Relaxed crystal structures

CaRh2 (Fd-3m), relaxed in r2SCAN:
{"group": "Fd-3m", "origin": 2, "cell": {"a": 7.502}, "sites": [["Ca", "8a", 0.125, 0.125, 0.125], ["Rh", "16d", 0.5, 0.5, 0.5]]}

Li2Ca (Fd-3m), relaxed in r2SCAN:
{"group": "Fd-3m", "origin": 2, "cell": {"a": 8.809}, "sites": [["Ca", "8a", 0.125, 0.125, 0.125], ["Li", "16d", 0.5, 0.5, 0.5]]}

SrCa (Fd-3m), relaxed in r2SCAN:
{"group": "Fd-3m", "origin": 2, "cell": {"a": 9.228}, "sites": [["Ca", "8a", 0.125, 0.125, 0.125], ["Sr", "8b", 0.375, 0.375, 0.375]]}

BaCa2 (Fd-3m), relaxed in r2SCAN:
{"group": "Fd-3m", "origin": 2, "cell": {"a": 10.859}, "sites": [["Ba", "8a", 0.125, 0.125, 0.125], ["Ca", "16d", 0.5, 0.5, 0.5]]}

BaCa (Fd-3m), relaxed in r2SCAN:
{"group": "Fd-3m", "origin": 2, "cell": {"a": 9.407}, "sites": [["Ca", "8a", 0.125, 0.125, 0.125], ["Ba", "8b", 0.375, 0.375, 0.375]]}

Ca4Ir (Fd-3m), relaxed in r2SCAN:
{"group": "Fd-3m", "origin": 2, "cell": {"a": 14.932}, "sites": [["Ir", "16c", 0, 0, 0], ["Ca", "16d", 0.5, 0.5, 0.5], ["Ca", "48f", 0.3069, 0.125, 0.125]]}

SrCa (Fd-3m), relaxed in r2SCAN:
{"group": "Fd-3m", "origin": 2, "cell": {"a": 11.666}, "sites": [["Ca", "16c", 0, 0, 0], ["Sr", "16d", 0.5, 0.5, 0.5]]}

CaIr2 (Fd-3m), relaxed in r2SCAN:
{"group": "Fd-3m", "origin": 2, "cell": {"a": 7.53}, "sites": [["Ca", "8a", 0.125, 0.125, 0.125], ["Ir", "16d", 0.5, 0.5, 0.5]]}
